Relaxed point defects in Hg2LiInTe4 (I-42m)

Each is one defect in a periodic cell, named by the atoms that it adds and removes. Nearby atoms may have rearranged, and its site needn't be the most stable one. Unless it was free, the lattice is the bulk crystal's, which may come from another functional.

One Te vacancy (Hg12In6Li6Te23, charge +2), relaxed in r2SCAN+rVV10:
47
Lattice="3.2408 -9.7224 -6.3956 3.2408 9.7224 -6.3956 9.7224 -3.2408 6.3956" pbc="T T T"
Li 6.498 0.009 -12.761
Hg 6.56 -3.356 -9.603
Te 4.808 -1.66 -8.089
Te 8.15 -4.872 -7.909
Te 11.282 -1.713 -7.91
Te 4.773 4.816 -7.92
In 6.438 -6.532 -6.45
Li 3.282 -3.226 -6.457
Li 9.664 -3.275 -6.374
Li 3.244 3.177 -6.386
In 6.032 -0.44 -5.98
Te 8.236 -8.018 -4.891
Te 11.337 -4.802 -4.876
Te 4.96 -4.718 -4.889
Te 14.594 -1.654 -4.869
Te 11.322 1.632 -4.888
Te 8.103 4.823 -4.887
Te 4.823 8.113 -4.857
Te 8.18 -1.637 -4.804
Te 4.829 1.68 -4.777
Hg 6.955 -10.059 -3.625
Hg 2.893 -5.996 -3.645
Hg 12.845 -3.124 -3.195
Hg 3.147 -0.002 -3.171
Hg 9.744 0.102 -3.151
Hg 9.737 6.431 -3.204
Hg 9.844 -6.415 -3.138
Hg 6.572 3.252 -3.135
Hg 6.545 -3.19 -3.049
Te 11.414 -8.087 -1.54
Te 8.096 -4.921 -1.519
Te 11.325 -1.559 -1.495
Te 4.872 -1.544 -1.529
Te 1.51 1.582 -1.548
Te 8.09 1.594 -1.484
Te 11.397 4.914 -1.525
In 9.72 -9.73 -0.066
In 3.229 -3.243 -0.052
In 9.716 -3.25 0.042
Li 6.494 0.003 0.006
In 9.765 3.255 0.015
Li 6.55 -6.417 0.077
Te 11.397 -4.929 1.52
Te 8.035 -1.604 1.543
Te 11.406 1.567 1.52
Hg 9.705 0.011 3.129
Hg 9.685 -6.437 3.183

One Te vacancy (Hg12In6Li6Te23, charge -2), relaxed in r2SCAN+rVV10:
47
Lattice="3.2408 -9.7224 -6.3956 3.2408 9.7224 -6.3956 9.7224 -3.2408 6.3956" pbc="T T T"
Hg 6.477 -3.094 -9.609
Hg 8.367 1.282 -9.358
Te 11.091 -1.423 -8.198
Te 4.933 4.685 -7.994
Te 8.2 -4.792 -7.949
Te 5.202 -1.408 -7.767
Li 3.342 -3.069 -6.565
Li 9.93 -3.2 -6.451
In 12.862 -0.118 -6.526
In 7.29 0.538 -6.496
Li 9.597 2.969 -6.465
In 6.611 -6.49 -6.415
In 6.466 6.46 -6.389
Li 3.316 9.581 -6.368
Li 3.3 3.181 -6.319
Te 4.916 -4.704 -5.006
Te 14.517 -1.748 -4.96
Te 8.185 -1.81 -4.875
Te 4.915 1.524 -4.923
Te 8.133 4.725 -4.912
Te 11.382 -4.871 -4.814
Te 11.282 1.511 -4.837
Te 5.017 8.166 -4.751
Te 7.895 -8.247 -4.693
Hg 3.22 -6.41 -3.591
Hg 9.689 -6.611 -3.328
Hg 9.69 -0.223 -3.167
Hg 3.279 0.048 -3.217
Hg 12.953 3.117 -3.198
Hg 6.377 3.18 -3.229
Hg 6.571 -3.278 -3.127
Hg 9.526 6.485 -3.125
Hg 13.091 -3.413 -3.041
Te 11.342 4.84 -1.594
Te 11.367 -8.075 -1.516
Te 8.06 -5.053 -1.488
Te 11.406 -1.695 -1.454
Te 4.912 -1.615 -1.53
Te 8.066 1.524 -1.548
Te 1.603 1.591 -1.508
In 9.682 -3.332 0.048
In 9.734 3.161 -0.001
Li 6.411 0.05 0.109
Te 11.386 -4.959 1.573
Te 8.041 -1.652 1.581
Te 11.428 1.579 1.585
Hg 9.707 -0.02 3.215

One Te vacancy (Hg12In6Li6Te23, charge -3, atomic moments summing to 0.6 μB), relaxed in r2SCAN+rVV10:
47
Lattice="3.2408 -9.7224 -6.3956 3.2408 9.7224 -6.3956 9.7224 -3.2408 6.3956" pbc="T T T"
Li 6.498 -0.061 -12.676
Hg 6.44 -3.053 -9.739
Hg 6.85 2.396 -8.903
Te 11.174 -1.514 -8.187
Te 8.046 -4.788 -7.981
Te 4.991 4.797 -7.986
Te 4.797 -1.682 -7.881
In 6.655 0.361 -6.83
Li 9.746 -3.152 -6.511
In 12.904 -0.167 -6.49
In 6.505 -6.497 -6.372
Li 3.314 -3.417 -6.301
In 6.352 6.589 -6.348
Te 8.009 -1.619 -5.024
Te 4.766 1.626 -4.954
Te 8.006 -8.293 -4.864
Te 11.27 -4.836 -4.945
Te 11.318 1.605 -4.903
Te 8.066 4.801 -4.925
Te 14.64 -1.581 -4.835
Te 4.733 -5.152 -4.67
Te 5.019 8.327 -4.64
Hg 9.678 -6.617 -3.385
Hg 6.443 -3.319 -3.396
Hg 13.064 -3.337 -3.307
Hg 9.667 -0.127 -3.328
Hg 6.321 3.237 -3.257
Hg 3.291 -0.008 -3.198
Hg 13.013 3.109 -3.196
Hg 9.615 6.439 -3.155
Hg 6.499 -8.255 -1.978
Te 8.143 -4.887 -1.623
Te 4.923 -1.647 -1.563
Te 11.415 -1.599 -1.628
Te 8.055 1.577 -1.645
Te 11.404 4.873 -1.571
Te 11.332 -8.092 -1.546
Te 1.575 1.553 -1.538
In 9.783 -3.251 -0.063
Li 12.968 0.09 -0.063
In 9.693 3.224 -0.079
Li 6.529 -6.432 -0.035
Li 6.49 0.008 -0.028
Te 11.393 -4.929 1.519
Te 8.074 -1.664 1.512
Te 11.334 1.598 1.515
Hg 9.687 -0.034 3.202

One In vacancy (Hg12In5Li6Te24, charge -3), relaxed in r2SCAN+rVV10:
47
Lattice="3.2408 -9.7224 -6.3956 3.2408 9.7224 -6.3956 9.7224 -3.2408 6.3956" pbc="T T T"
Li 6.475 -0.007 -12.716
Hg 9.559 0.213 -9.474
Hg 6.256 -3.117 -9.424
Te 11.295 -1.615 -7.953
Te 8.141 -4.798 -7.943
Te 4.858 4.816 -7.937
Te 5.023 -1.451 -7.654
Te 7.946 1.484 -7.684
Li 3.298 -3.17 -6.48
Li 9.668 3.181 -6.478
In 6.479 -6.433 -6.402
In 12.979 -0.033 -6.363
Li 9.69 -3.17 -6.292
Li 3.324 3.184 -6.287
Te 7.957 -1.47 -5.113
Te 5.034 1.454 -5.108
Te 8.102 -8.158 -4.873
Te 11.287 1.62 -4.852
Te 8.091 4.798 -4.864
Te 4.826 -4.808 -4.84
Te 11.353 -4.821 -4.841
Te 14.617 -1.637 -4.77
Te 4.831 8.109 -4.78
Hg 6.685 -3.118 -3.354
Hg 9.627 -0.259 -3.326
Hg 3.368 0.231 -3.333
Hg 6.206 3.157 -3.324
Hg 9.695 -6.474 -3.239
Hg 12.981 3.192 -3.221
Hg 9.652 6.451 -3.198
Hg 3.488 -6.573 -3.073
Hg 13.093 -3.432 -3.028
Te 8.053 -4.878 -1.553
Te 4.884 -1.593 -1.615
Te 8.072 1.596 -1.648
Te 11.365 -8.065 -1.541
Te 11.395 -1.58 -1.543
Te 1.597 1.577 -1.53
Te 11.376 4.881 -1.538
Li 6.493 -0.001 -0.069
In 9.757 -3.251 -0.017
In 3.242 -3.194 -0.01
In 9.678 3.198 -0.044
Te 8.066 -1.61 1.537
Te 11.385 1.618 1.543
Te 11.394 -4.874 1.565
Hg 9.734 0.002 3.191

One In vacancy (Hg12In5Li6Te24, charge -2, atomic moments summing to 0.6 μB), relaxed in r2SCAN+rVV10:
47
Lattice="3.2408 -9.7224 -6.3956 3.2408 9.7224 -6.3956 9.7224 -3.2408 6.3956" pbc="T T T"
Li 6.495 -0.003 -12.726
Hg 9.579 0.21 -9.461
Hg 6.266 -3.12 -9.444
Te 8.135 -4.821 -7.967
Te 11.284 -1.624 -7.93
Te 4.857 4.807 -7.931
Te 5 -1.48 -7.668
Te 7.959 1.496 -7.681
In 6.481 -6.453 -6.407
In 12.986 -0.045 -6.359
In 6.454 6.519 -6.378
Li 9.647 -3.155 -6.317
Li 3.34 3.155 -6.32
Te 7.853 -1.372 -5.069
Te 5.13 1.369 -5.079
Te 8.1 -8.164 -4.867
Te 4.828 -4.816 -4.852
Te 11.294 1.631 -4.863
Te 8.097 4.799 -4.866
Te 11.341 -4.802 -4.845
Te 14.638 -1.632 -4.767
Te 4.83 8.122 -4.766
Hg 6.62 -3.111 -3.332
Hg 9.62 -0.183 -3.319
Hg 3.377 0.187 -3.324
Hg 6.283 3.145 -3.31
Hg 9.711 -6.485 -3.249
Hg 12.976 3.201 -3.221
Hg 9.65 6.446 -3.19
Hg 3.491 -6.558 -3.067
Hg 13.106 -3.421 -3.053
Te 8.056 -4.858 -1.589
Te 4.864 -1.604 -1.583
Te 11.382 -1.581 -1.569
Te 1.613 1.57 -1.566
Te 8.078 1.598 -1.604
Te 11.36 -8.074 -1.54
Te 11.387 4.892 -1.536
Li 6.438 -6.518 -0.107
Li 13.003 -6.425 -0.088
Li 6.483 -0.007 -0.055
In 9.741 -3.243 -0.021
In 9.704 3.222 -0.027
Te 8.05 -1.615 1.542
Te 11.399 1.6 1.54
Te 11.388 -4.874 1.554
Hg 9.72 0.006 3.18

One interstitial Te atom (Hg12In6Li6Te25, charge -2), loosely relaxed in r2SCAN+rVV10:
49
Lattice="3.2408 -9.7224 -6.3956 3.2408 9.7224 -6.3956 9.7224 -3.2408 6.3956" pbc="T T T"
Hg 6.642 -3.491 -9.563
Hg 6.526 3.087 -9.556
Hg 9.746 -0.111 -9.5
Te 4.87 -1.705 -8.117
Te 4.95 4.891 -8.052
Te 11.471 -1.734 -7.995
Te 8.239 -4.976 -7.823
Te 8.135 1.544 -7.842
Li 3.334 -3.297 -6.55
Li 9.863 -3.302 -6.485
Li 3.451 3.303 -6.532
In 6.385 -0.16 -6.386
In 6.498 -6.511 -6.303
Li 9.528 3.136 -6.108
Te 8.12 -1.794 -4.937
Te 14.62 -1.743 -4.855
Te 11.369 1.526 -4.9
Te 4.714 1.566 -4.943
Te 8.131 -8.162 -4.752
Te 4.805 -4.863 -4.815
Te 4.853 8.055 -4.811
Te 12.767 -6.308 -4.619
Te 8.025 4.829 -4.645
Te 10.618 -4.316 -4.137
Hg 9.606 -0.058 -3.297
Hg 6.495 -3.276 -3.152
Hg 6.399 2.866 -3.155
Hg 3.189 -0.04 -3.147
Hg 12.903 -3.018 -3.015
Hg 9.383 -6.513 -2.826
Te 11.43 -8.125 -1.655
Te 11.514 4.715 -1.664
Te 4.938 -1.555 -1.503
Te 8.21 1.554 -1.546
Te 11.324 -1.363 -1.401
Te 1.599 1.446 -1.339
Te 7.794 -4.861 -1.178
In 8.655 4.426 -0.767
In 9.833 -9.749 -0.072
In 3.317 -3.27 0.036
In 9.737 -3.188 -0.016
Li 6.528 0.134 -0.031
Li 12.877 6.271 0.03
Te 11.502 -4.877 1.36
Te 8.151 -1.453 1.493
Te 11.625 1.359 1.56
Hg 9.814 -6.454 2.966
Hg 6.832 -3.303 3.082
Hg 9.995 -0.145 3.224

One interstitial Te atom (Hg12In6Li6Te25, charge -1, atomic moments summing to 0.6 μB), loosely relaxed in r2SCAN+rVV10:
49
Lattice="3.2408 -9.7224 -6.3956 3.2408 9.7224 -6.3956 9.7224 -3.2408 6.3956" pbc="T T T"
Hg 6.549 3.145 -9.6
Hg 9.69 -0.084 -9.5
Hg 6.737 -3.458 -9.421
Te 4.911 4.912 -8.08
Te 4.894 -1.702 -8.044
Te 11.422 -1.712 -7.981
Te 8.1 1.579 -7.852
Te 8.318 -5.013 -7.739
Li 3.385 3.336 -6.599
Li 3.309 -3.26 -6.497
Li 9.798 -3.195 -6.481
In 6.513 -6.55 -6.282
Li 16.036 -3.476 -6.268
In 6.388 -0.1 -6.341
Li 9.578 3.167 -6.234
Te 4.647 1.601 -4.971
Te 8.121 -1.748 -4.91
Te 11.322 1.559 -4.929
Te 4.836 -4.843 -4.845
Te 14.594 -1.712 -4.814
Te 8.025 4.844 -4.814
Te 4.817 8.041 -4.782
Te 8.139 -8.174 -4.7
Te 13.012 -6.537 -4.597
Te 10.804 -4.397 -4.36
Hg 9.684 -0.059 -3.284
Hg 6.344 3.06 -3.326
Hg 6.504 -3.27 -3.163
Hg 3.185 -0.03 -3.147
Hg 12.916 -3.081 -2.999
Hg 9.514 -6.47 -2.912
Te 11.438 4.91 -1.777
Te 8.03 1.545 -1.707
Te 11.435 -8.13 -1.591
Te 4.956 -1.534 -1.525
Te 11.305 -1.418 -1.416
Te 7.879 -4.864 -1.274
Te 1.612 1.357 -1.244
In 8.91 4.076 -0.654
In 9.81 -9.752 -0.043
In 3.258 -3.198 -0.036
In 9.71 -3.189 0.027
Li 6.491 0.163 -0.01
Te 11.446 -4.878 1.422
Te 8.135 -1.407 1.483
Te 11.793 1.156 1.827
Hg 9.734 -6.486 3.003
Hg 6.605 -3.185 2.977
Hg 9.909 -0.274 3.375

One interstitial Hg atom (Hg13In6Li6Te24, charge +2), relaxed in r2SCAN+rVV10:
49
Lattice="3.2408 -9.7224 -6.3956 3.2408 9.7224 -6.3956 9.7224 -3.2408 6.3956" pbc="T T T"
Hg 6.754 -3.054 -9.353
Te 8.212 -4.871 -7.852
Te 4.807 -1.672 -7.897
Te 11.22 -1.551 -7.925
Te 8.147 1.662 -7.95
Te 4.803 4.812 -7.862
Li 3.243 -9.662 -6.397
In 6.481 -6.522 -6.368
Li 3.258 -3.32 -6.392
Li 9.729 -3.16 -6.369
In 6.485 0.038 -6.429
Li 9.745 3.168 -6.387
Te 8.196 -8.182 -4.922
Te 4.845 -4.853 -4.856
Te 8.043 -1.676 -4.868
Te 14.694 -1.553 -4.884
Te 4.716 1.592 -4.921
Te 8.159 4.809 -4.907
Te 4.816 8.148 -4.905
Te 11.236 -4.77 -4.827
Te 11.36 1.678 -4.835
Hg 13.245 -3.404 -3.454
Hg 6.203 3.409 -3.489
Hg 9.703 -0.013 -3.389
Hg 6.448 -9.645 -3.298
Hg 9.646 -6.502 -3.219
Hg 6.425 -3.251 -3.169
Hg 3.263 -0.076 -3.164
Hg 3.255 -6.403 -3.123
Hg 9.445 6.328 -2.956
Te 11.34 -8.029 -1.555
Te 7.999 -4.959 -1.558
Te 11.343 -1.747 -1.645
Te 1.635 1.56 -1.553
Te 8.084 1.735 -1.645
Te 11.443 4.958 -1.569
Te 4.937 -1.573 -1.491
In 9.723 -9.702 -0.013
In 9.735 -3.449 -0.007
In 3.251 -3.229 -0.016
Li 6.619 -0.024 -0.002
Hg 9.729 -0.003 0.002
Li 12.839 0.002 -0.001
In 9.711 3.425 -0.013
Te 11.451 -4.98 1.554
Te 8.106 -1.766 1.632
Te 11.361 1.763 1.633
Hg 9.788 -6.502 3.228
Hg 9.724 0.008 3.352

One interstitial Hg atom (Hg13In6Li6Te24, charge +1, atomic moments summing to 0.6 μB), relaxed in r2SCAN+rVV10:
49
Lattice="3.2408 -9.7224 -6.3956 3.2408 9.7224 -6.3956 9.7224 -3.2408 6.3956" pbc="T T T"
Hg 6.48 3.297 -9.537
Hg 6.691 -3.1 -9.398
Te 8.214 -4.851 -7.867
Te 4.819 -1.655 -7.903
Te 11.222 -1.579 -7.901
Te 8.141 1.666 -7.939
Te 4.803 4.819 -7.875
Li 3.259 -9.69 -6.411
In 6.502 -6.509 -6.384
Li 3.267 -3.307 -6.4
In 6.46 0.048 -6.413
Li 9.733 3.191 -6.376
Li 9.722 -3.18 -6.341
Te 8.204 -8.176 -4.917
Te 4.849 -4.857 -4.855
Te 11.278 -4.809 -4.852
Te 8.043 -1.661 -4.863
Te 14.694 -1.584 -4.904
Te 4.689 1.642 -4.945
Te 8.135 4.826 -4.905
Te 4.835 8.163 -4.879
Te 11.351 1.671 -4.839
Hg 13.179 -3.352 -3.392
Hg 6.271 3.342 -3.427
Hg 6.474 -9.649 -3.27
Hg 9.703 -0.013 -3.337
Hg 9.674 -6.48 -3.228
Hg 6.434 -3.253 -3.165
Hg 3.267 -0.056 -3.194
Hg 9.509 6.37 -3.008
Te 11.394 -1.774 -1.692
Te 8.021 1.748 -1.701
Te 11.349 -8.038 -1.555
Te 8.019 -4.949 -1.552
Te 1.637 1.566 -1.55
Te 4.934 -1.558 -1.502
Te 11.41 4.915 -1.531
In 9.724 -9.706 -0.013
In 9.734 -3.388 -0.004
In 3.248 -3.214 -0.015
Li 6.648 -0.027 -0.004
Hg 9.719 -0.01 -0.007
Li 12.791 0.024 -0.027
In 9.713 3.32 -0.007
Te 11.432 -4.97 1.545
Te 8.054 -1.792 1.684
Te 11.419 1.769 1.692
Hg 9.761 -6.482 3.234
Hg 9.729 0.005 3.302

One interstitial In atom (Hg12In7Li6Te24, charge +3), relaxed in r2SCAN+rVV10:
49
Lattice="3.2408 -9.7224 -6.3956 3.2408 9.7224 -6.3956 9.7224 -3.2408 6.3956" pbc="T T T"
Hg 6.857 -3.016 -9.264
Te 4.814 -1.689 -7.906
Te 11.186 -1.508 -7.934
Te 8.146 1.662 -7.948
Te 4.819 4.821 -7.861
Te 8.261 -4.904 -7.832
In 6.471 -6.514 -6.368
Li 3.258 -3.332 -6.402
Li 9.752 -3.142 -6.368
In 6.494 0.027 -6.442
Li 9.745 3.15 -6.384
Te 8.172 -8.172 -4.92
Te 4.842 -4.844 -4.863
Te 8.017 -1.715 -4.876
Te 14.708 -1.518 -4.883
Te 4.717 1.551 -4.916
Te 8.172 4.804 -4.899
Te 4.786 8.129 -4.917
Te 11.243 -4.741 -4.804
Te 11.376 1.699 -4.83
Hg 6.131 3.459 -3.574
Hg 13.345 -3.447 -3.518
Hg 9.703 -0.033 -3.507
Hg 6.394 -9.63 -3.34
Hg 9.632 -6.493 -3.245
Hg 3.247 -0.104 -3.166
Hg 3.279 -6.384 -3.109
Hg 6.41 -3.274 -3.149
Hg 13.032 3.224 -3.14
Hg 9.353 6.302 -2.878
Te 11.312 -8.002 -1.553
Te 7.99 -4.978 -1.56
Te 11.304 -1.714 -1.61
Te 8.147 1.701 -1.598
Te 11.449 4.997 -1.584
Te 4.929 -1.58 -1.498
Te 1.65 1.545 -1.548
Li 12.956 -12.878 0.007
In 9.714 -9.701 -0.016
In 9.735 -3.508 -0.004
In 3.263 -3.228 -0.004
Li 6.534 -0.014 -0.008
In 9.736 -0.004 -0.003
Li 12.933 -0.012 -0.002
In 9.726 3.492 -0.004
Te 11.453 -5.006 1.555
Te 8.14 -1.724 1.59
Te 11.326 1.717 1.596
Hg 9.707 0.005 3.457

One interstitial In atom (Hg12In7Li6Te24, charge +2, atomic moments summing to 0.6 μB), relaxed in r2SCAN+rVV10:
49
Lattice="3.2408 -9.7224 -6.3956 3.2408 9.7224 -6.3956 9.7224 -3.2408 6.3956" pbc="T T T"
Hg 6.747 -3.089 -9.361
Te 8.238 -4.877 -7.867
Te 4.817 -1.679 -7.913
Te 11.203 -1.541 -7.912
Te 8.13 1.669 -7.935
Te 4.82 4.828 -7.877
Li 3.252 -9.665 -6.399
In 6.494 -6.504 -6.384
Li 3.267 -3.318 -6.405
Li 9.733 -3.165 -6.358
In 6.473 0.026 -6.426
Li 9.73 3.172 -6.373
Te 8.176 -8.173 -4.91
Te 4.85 -4.847 -4.866
Te 8.035 -1.69 -4.866
Te 14.698 -1.551 -4.9
Te 4.715 1.599 -4.923
Te 8.16 4.828 -4.904
Te 4.81 8.151 -4.892
Te 11.262 -4.766 -4.821
Te 11.358 1.685 -4.833
Hg 6.257 3.367 -3.475
Hg 13.247 -3.366 -3.423
Hg 9.711 -0.031 -3.411
Hg 6.423 -9.635 -3.286
Hg 9.666 -6.491 -3.244
Hg 6.424 -3.267 -3.157
Hg 3.248 -0.073 -3.189
Hg 3.26 -6.405 -3.139
Hg 12.998 3.232 -3.14
Hg 9.452 6.377 -2.971
Te 11.335 -8.023 -1.552
Te 8.003 -4.977 -1.562
Te 11.373 -1.767 -1.648
Te 8.07 1.736 -1.648
Te 11.422 4.968 -1.558
Te 4.923 -1.571 -1.511
Te 1.642 1.558 -1.548
In 9.717 -9.698 -0.014
In 9.732 -3.475 -0.004
In 3.252 -3.216 -0.004
Li 6.552 -0.022 -0.005
In 9.73 -0.016 -0.009
Li 12.903 0.012 -0.018
In 9.717 3.429 -0.002
Te 11.439 -5.002 1.557
Te 8.081 -1.775 1.638
Te 11.38 1.751 1.646
Hg 9.714 -0.001 3.372

Te in place of one Li atom (Hg12In6Li5Te25, charge +1), relaxed in r2SCAN+rVV10:
48
Lattice="3.2408 -9.7224 -6.3956 3.2408 9.7224 -6.3956 9.7224 -3.2408 6.3956" pbc="T T T"
Hg 6.295 3.239 -9.727
Hg 6.155 -3.347 -9.368
Te 8.13 -4.8 -7.956
Te 8.04 1.728 -8.011
Te 11.256 -1.61 -7.905
Te 4.71 -1.511 -7.922
Te 4.798 4.824 -7.937
Li 9.708 -3.253 -6.4
Li 3.297 -3.216 -6.364
In 6.537 -0.006 -6.425
Li 3.256 3.253 -6.357
In 6.618 6.304 -6.429
In 6.54 -6.401 -6.306
In 12.874 0.045 -6.314
Te 14.599 -1.672 -5.029
Te 8.188 -8.119 -4.855
Te 8.147 -1.658 -4.863
Te 4.894 1.666 -4.904
Te 4.829 -4.809 -4.807
Te 11.287 -4.785 -4.817
Te 11.185 1.667 -4.84
Te 8.267 4.686 -4.849
Te 5.123 7.733 -4.505
Hg 12.924 -3.03 -3.285
Hg 3.365 -0.041 -3.298
Hg 9.7 -6.414 -3.16
Hg 6.472 -3.175 -3.185
Hg 6.484 3.247 -3.199
Hg 6.539 -9.529 -3.117
Hg 9.638 0.013 -3.143
Te 1.778 1.804 -1.743
Te 11.222 4.779 -1.656
Te 8.057 -4.836 -1.525
Te 4.884 -1.578 -1.494
Te 11.361 -1.515 -1.506
Te 8.005 1.597 -1.485
Te 11.299 -7.98 -1.429
Te 0.735 -0.652 -0.368
Li 6.519 -6.539 -0.122
In 9.771 -3.246 -0.002
Li 6.489 -0.034 0.039
In 9.644 3.216 0.101
Te 8.073 -1.621 1.542
Te 11.383 -4.906 1.562
Te 11.313 1.531 1.572
Hg 9.725 -6.555 3.117
Hg 6.316 -3.107 3.137
Hg 9.448 0.132 3.221

Te in place of one Li atom (Hg12In6Li5Te25, charge +3), relaxed in r2SCAN+rVV10:
48
Lattice="3.2408 -9.7224 -6.3956 3.2408 9.7224 -6.3956 9.7224 -3.2408 6.3956" pbc="T T T"
Hg 6.244 -3.391 -9.414
Te 8.111 -4.87 -7.937
Te 11.266 -1.675 -7.91
Te 4.793 -1.627 -7.872
Te 8.148 1.661 -7.858
Te 4.801 4.801 -7.892
Te 3.263 -9.7 -6.384
Li 3.259 -3.265 -6.382
Li 9.669 -3.266 -6.402
Li 3.261 3.174 -6.382
In 6.509 -6.464 -6.294
In 6.487 -0.001 -6.348
Te 8.18 -8.164 -4.871
Te 11.284 -4.842 -4.91
Te 8.128 -1.683 -4.861
Te 4.833 -4.795 -4.84
Te 11.313 1.619 -4.836
Te 4.83 1.651 -4.832
Te 8.106 4.799 -4.849
Te 14.482 -1.52 -4.669
Te 4.921 7.961 -4.608
Hg 3.403 -0.205 -3.305
Hg 9.682 -6.437 -3.209
Hg 6.512 -3.229 -3.171
Hg 9.684 -0.042 -3.226
Hg 6.473 3.217 -3.18
Hg 6.572 -9.568 -3.105
Hg 3.403 -6.368 -3.071
Hg 12.792 -3.397 -3.1
Te 1.695 1.709 -1.76
Te 11.314 4.834 -1.76
Te 11.382 -1.55 -1.556
Te 8.131 1.623 -1.578
Te 11.366 -8.005 -1.536
Te 8.059 -4.904 -1.533
Te 4.938 -1.589 -1.482
In 9.675 -9.671 -0.1
In 9.742 -3.241 -0.071
Li 6.525 -6.47 0.048
In 3.271 -3.278 -0.047
Li 6.548 0.055 -0.043
In 9.734 3.22 0.044
Te 11.398 -4.889 1.468
Te 8.076 -1.596 1.456
Te 11.397 1.534 1.505
Hg 9.918 -6.61 3.041
Hg 6.312 -3.052 3.022
Hg 9.507 0.136 3.075

Te in place of one Li atom (Hg12In6Li5Te25, charge -1), loosely relaxed in r2SCAN+rVV10:
48
Lattice="3.2408 -9.7224 -6.3956 3.2408 9.7224 -6.3956 9.7224 -3.2408 6.3956" pbc="T T T"
Te 7.329 -0.913 -11.241
Hg 6.295 3.185 -9.763
Hg 6.031 -2.866 -9.632
Te 7.948 -4.68 -8.146
Te 11.251 -1.424 -8.094
Te 4.784 4.858 -8.092
Te 7.947 1.908 -7.77
Te 4.517 -1.495 -7.731
Li 9.772 -3.23 -6.657
In 6.485 -6.446 -6.573
In 12.928 -0.042 -6.37
In 6.383 0.066 -6.359
Li 3.265 3.361 -6.38
Te 8.234 -1.576 -5.05
Te 14.639 -1.805 -5.02
Te 8.045 -8.12 -4.925
Te 4.814 -4.901 -4.92
Te 11.232 -4.772 -4.882
Te 8.505 4.535 -4.901
Te 11.372 1.633 -4.76
Te 4.748 1.706 -4.802
Te 6.165 7.008 -4.458
Hg 6.577 -3.219 -3.512
Hg 9.713 -6.537 -3.257
Hg 6.456 3.384 -3.279
Hg 6.118 -9.313 -3.244
Hg 12.86 -3.063 -3.242
Hg 3.053 0.094 -3.177
Hg 9.56 0.108 -3.18
Hg 12.775 3.477 -3.09
Hg 9.698 6.448 -3.118
Te 4.985 -1.589 -1.825
Te 8.08 -4.814 -1.672
Te 11.337 -8.077 -1.538
Te 11.303 -1.444 -1.535
Te 7.917 1.656 -1.506
Te 1.437 1.506 -1.4
Te 11.377 5.07 -1.316
In 3.713 -3.647 -0.466
Li 6.814 -6.645 -0.167
In 9.673 -3.176 -0.042
Li 6.379 -0.094 0.001
In 9.651 3.286 -0.021
Li 12.834 -6.544 0.113
Te 11.258 -4.86 1.54
Te 8.029 -1.582 1.556
Te 11.293 1.641 1.551
Hg 9.743 -0.055 3.249

Te in place of one Li atom (Hg12In6Li5Te25, charge -3), loosely relaxed in r2SCAN+rVV10:
48
Lattice="3.2408 -9.7224 -6.3956 3.2408 9.7224 -6.3956 9.7224 -3.2408 6.3956" pbc="T T T"
Te 7.731 -1.208 -11.166
Hg 6.606 -3.202 -9.541
Hg 9.652 -0.396 -9.307
Hg 6.216 3.155 -9.172
Te 4.531 5.068 -8.035
Te 11.575 -1.935 -7.905
Te 8.167 -4.816 -7.792
Te 4.885 -1.66 -7.823
Te 8.228 1.701 -7.717
Li 3.264 3.322 -6.357
In 5.988 6.837 -6.424
Li 3.349 -3.299 -6.294
In 13.323 -0.455 -6.291
In 6.536 0.012 -6.289
In 6.496 -6.477 -6.237
Li 9.815 -3.245 -6.247
Li 9.695 3.371 -6.061
Te 11.426 1.212 -5.24
Te 7.675 5.127 -5.133
Te 4.911 1.762 -4.801
Te 8.066 -8.188 -4.657
Te 11.334 -4.884 -4.666
Te 15.068 -1.903 -4.696
Te 8.143 -1.638 -4.696
Te 4.769 -4.934 -4.645
Te 10.445 3.99 -3.476
Hg 13.08 -3.203 -3.194
Hg 9.773 0.251 -3.175
Hg 6.675 3.417 -3.162
Hg 9.666 -6.536 -3.051
Hg 6.394 -3.244 -3.108
Hg 3.286 0.271 -3.073
Te 11.453 -1.495 -1.582
Te 4.812 -1.515 -1.459
Te 11.385 -8.112 -1.368
Te 8.062 -4.843 -1.379
Te 8.132 1.724 -1.408
Te 1.547 1.489 -1.247
Te 11.871 5.175 -0.613
In 9.811 -3.137 -0.012
Li 6.427 0.13 0.045
In 9.95 3.399 0.131
Te 11.59 -4.704 1.469
Te 8.261 -1.328 1.472
Te 11.435 1.546 1.711
Hg 9.809 -6.514 2.648
Hg 6.609 -3.085 2.876
Hg 9.879 0.022 3.482

Te in place of one Li atom (Hg12In6Li5Te25, charge +2, atomic moments summing to 0.6 μB), loosely relaxed in r2SCAN+rVV10:
48
Lattice="3.2408 -9.7224 -6.3956 3.2408 9.7224 -6.3956 9.7224 -3.2408 6.3956" pbc="T T T"
Hg 6.256 -3.397 -9.484
Te 8.186 -4.79 -7.974
Te 11.296 -1.644 -7.955
Te 8.114 1.655 -7.976
Te 4.799 -1.633 -7.914
Te 4.797 4.806 -7.922
In 6.582 -6.395 -6.362
Li 3.277 -3.236 -6.367
Li 9.735 -3.206 -6.409
In 6.499 0.009 -6.406
Li 3.264 3.18 -6.391
Te 3.676 -9.317 -6.077
Te 8.148 -8.145 -4.872
Te 11.257 -4.868 -4.92
Te 4.85 -4.814 -4.861
Te 8.13 -1.671 -4.895
Te 4.829 1.623 -4.852
Te 11.249 1.684 -4.816
Te 8.18 4.723 -4.838
Te 14.359 -1.472 -4.703
Te 5 7.835 -4.672
Hg 3.388 -0.257 -3.344
Hg 6.512 -9.658 -3.191
Hg 3.278 -6.398 -3.181
Hg 9.67 -6.447 -3.197
Hg 6.522 -3.232 -3.204
Hg 9.655 -0.022 -3.224
Hg 6.476 3.188 -3.19
Hg 12.957 3.227 -3.185
Hg 9.663 6.458 -3.197
Hg 12.774 -3.397 -3.134
Te 1.782 1.786 -1.817
Te 11.367 -1.555 -1.561
Te 11.363 -7.987 -1.511
Te 8.066 -4.882 -1.53
Te 4.948 -1.61 -1.498
Te 8.064 1.563 -1.536
Te 11.369 4.894 -1.524
In 9.599 -9.602 -0.088
Li 6.497 -6.514 -0.058
In 3.354 -3.386 -0.071
In 9.75 -3.229 -0.034
Li 6.504 -0.002 0.033
In 9.712 3.201 0.006
Te 11.333 -4.95 1.506
Te 8.02 -1.668 1.513
Te 11.345 1.499 1.502
Hg 9.429 0.126 3.066
